Relaxed point defects in Ta5Ru6Rh (Immm)

Each is one defect in a periodic cell, named by the atoms that it adds and removes. Nearby atoms may have rearranged, and its site needn't be the most stable one. Unless it was free, the lattice is the bulk crystal's, which may come from another functional.

Ge in place of one Ta atom (GeRh5Ru30Ta24), relaxed in r2SCAN:
60
Lattice="6.3793 3.4271 -6.3534 6.3793 3.4271 6.3534 -4.2529 -13.7083 0" pbc="T T T"
Ta 4.268 -6.852 -4.564
Ta 4.244 0.003 -4.564
Ru 2.126 -8.664 -4.224
Ru 2.134 -4.994 -4.195
Ru 6.38 -1.856 -4.195
Ru 6.388 1.814 -4.224
Ta 4.257 -3.425 -4.037
Ta 2.138 -6.867 -2.312
Ta 6.427 -6.848 -2.265
Ta 2.087 -0.001 -2.264
Ta 6.377 0.018 -2.313
Ru 0.008 -8.458 -2.13
Ru 4.269 -8.456 -2.15
Ru 4.278 -5.283 -2.134
Ru 4.236 -1.566 -2.136
Ru 4.245 1.608 -2.148
Ru 8.506 1.609 -2.131
Ta 2.133 -3.426 -1.768
Ta 6.381 -3.424 -1.769
Ta 6.384 3.429 -1.788
Ge -4.249 -13.705 0.001
Ru -2.212 -12.202 0.002
Rh -0.016 -10.308 0.001
Ru 2.121 -8.354 0.001
Ru -2.103 -8.34 0.001
Ta 4.289 -6.904 0.002
Ta 0.01 -6.827 0.002
Ru 2.174 -5.377 0.001
Ru 6.449 -5.357 0.001
Rh 0.016 -3.471 0.001
Rh 4.259 -3.424 0.001
Rh 8.5 -3.379 0.001
Ru 2.063 -1.492 0.001
Ru 6.342 -1.473 0.002
Ta 4.225 0.047 0.002
Ta 8.504 -0.021 0.002
Ru 6.39 1.504 0.001
Ru 10.617 1.492 0.001
Rh 8.532 3.459 0.001
Ru 10.728 5.353 0.002
Ta 2.133 -3.426 1.771
Ta 6.381 -3.423 1.772
Ta 6.385 3.429 1.791
Ru 0.008 -8.459 2.133
Ru 4.278 -5.283 2.137
Ru 4.235 -1.566 2.139
Ru 8.506 1.609 2.134
Ru 4.269 -8.457 2.153
Ru 4.245 1.608 2.151
Ta 2.138 -6.867 2.316
Ta 6.427 -6.848 2.268
Ta 2.087 -0.001 2.267
Ta 6.376 0.018 2.316
Ta 4.257 -3.425 4.04
Ru 2.126 -8.664 4.227
Ru 2.134 -4.994 4.198
Ru 6.38 -1.856 4.198
Ru 6.388 1.814 4.227
Ta 4.268 -6.852 4.567
Ta 4.244 0.003 4.566

Ge in place of one Ru atom (GeRh5Ru29Ta25), relaxed in r2SCAN:
60
Lattice="6.3793 3.4271 -6.3534 6.3793 3.4271 6.3534 -4.2529 -13.7083 0" pbc="T T T"
Ta 4.361 -6.812 -4.556
Ta 4.218 -0.017 -4.578
Ge 2.117 -8.491 -4.413
Ru 2.14 -5.023 -4.201
Ru 6.386 -1.818 -4.242
Ru 6.361 1.753 -4.169
Ta 4.264 -3.412 -4.048
Ta 6.375 -6.865 -2.298
Ta 2.147 -6.787 -2.28
Ta 2.126 -0.01 -2.309
Ta 6.373 -0.036 -2.286
Ru 0.094 -8.396 -2.209
Ru 4.193 -8.432 -2.166
Ru 4.283 -5.232 -2.127
Ru 4.251 -1.599 -2.133
Ru 4.231 1.559 -2.135
Ru 8.502 1.553 -2.145
Ta 2.121 -3.424 -1.779
Ta 6.391 -3.423 -1.769
Ta 6.37 3.401 -1.781
Rh 8.516 -3.423 -0.094
Ru -2.169 -12.239 0.014
Rh -0.003 -10.265 -0.014
Ru -2.135 -8.353 -0.002
Ru 2.172 -8.355 0.006
Ta 0.013 -6.919 0.007
Ta 4.251 -6.792 0.016
Ru 2.097 -5.356 -0.006
Ru 6.426 -5.377 0.021
Rh -0.019 -3.393 -0.046
Rh 4.257 -3.434 0.011
Ru 2.147 -1.509 0.011
Ru 6.382 -1.489 0.021
Ta -0.009 -0.118 0.017
Ta 4.246 0.013 0.008
Ta 8.506 0.017 0.009
Ru 6.371 1.507 -0.002
Ru 10.665 1.484 0.002
Rh 8.504 3.402 -0.002
Ru 10.565 5.353 -0.021
Ta 2.106 -10.279 1.775
Ta 2.173 -3.448 1.787
Ta 6.282 -3.375 1.803
Ru 4.262 -8.426 2.137
Ru 0.015 -8.415 2.172
Ru 4.273 -5.289 2.171
Ru 4.234 -1.553 2.16
Ru 4.223 1.556 2.159
Ru 8.507 1.578 2.152
Ta 2.136 -6.857 2.333
Ta 6.418 -6.897 2.314
Ta 2.069 -0.019 2.309
Ta 6.375 -0.007 2.309
Ta 4.252 -3.424 4.069
Ru 2.132 -8.731 4.24
Ru 2.128 -4.998 4.209
Ru 6.37 -1.828 4.234
Ru 6.371 1.859 4.199
Ta 4.281 -6.871 4.574
Ta 4.226 -0.018 4.563

Ge in place of one Rh atom (GeRh4Ru30Ta25), relaxed in r2SCAN:
60
Lattice="6.3793 3.4271 -6.3534 6.3793 3.4271 6.3534 -4.2529 -13.7083 0" pbc="T T T"
Ta 4.258 -6.857 -4.563
Ta 4.432 -0.013 -4.508
Ru 2.114 -8.712 -4.232
Ru 2.144 -4.989 -4.209
Ru 6.407 -1.871 -4.18
Ru 6.401 1.874 -4.174
Ta 4.242 -3.388 -4.03
Ta 2.143 -6.889 -2.321
Ta 6.319 -6.868 -2.284
Ta 6.449 0.018 -2.285
Ru -0.021 -8.405 -2.171
Ta 2.131 0.003 -2.241
Ru 4.241 1.558 -2.176
Ru 4.234 -8.626 -2.082
Ru 4.241 -5.291 -2.141
Ru 4.274 -1.566 -2.118
Ru 8.534 1.778 -2.081
Ta 1.956 -10.263 -1.843
Ta 2.129 -3.421 -1.787
Ta 6.383 -3.425 -1.756
Ru -2.184 -12.212 0.001
Rh -0.023 -10.288 0.001
Ru 2.11 -8.387 0.001
Ru -2.143 -8.33 0.002
Ta 0.004 -6.852 0.002
Ta 4.234 -6.87 0.001
Ru 2.149 -5.374 0.002
Ru 6.375 -5.398 0.002
Rh 0.031 -3.415 0.002
Rh 4.245 -3.433 0.001
Rh 8.527 -3.418 0.001
Ru 2.194 -1.492 0.001
Ru 6.393 -1.453 0.002
Ta 8.533 0.024 0.002
Ta 4.303 0.095 0.002
Ru 10.658 1.537 0.001
Ru 6.425 1.577 0.002
Ge 8.51 3.431 0.002
Ru 10.595 5.283 0.001
Ta 12.718 6.763 0.001
Ta 1.956 -10.262 1.846
Ta 2.129 -3.421 1.79
Ta 6.383 -3.425 1.759
Ru 4.234 -8.625 2.085
Ru 4.242 -5.29 2.145
Ru 4.274 -1.566 2.121
Ru 8.534 1.779 2.084
Ru -0.021 -8.405 2.175
Ta 2.131 0.002 2.244
Ru 4.241 1.558 2.179
Ta 2.143 -6.889 2.324
Ta 6.319 -6.868 2.287
Ta 6.449 0.017 2.288
Ta 4.243 -3.388 4.033
Ru 2.113 -8.712 4.235
Ru 2.144 -4.988 4.212
Ru 6.407 -1.872 4.183
Ru 6.401 1.875 4.177
Ta 4.432 -0.013 4.51
Ta 4.258 -6.856 4.566
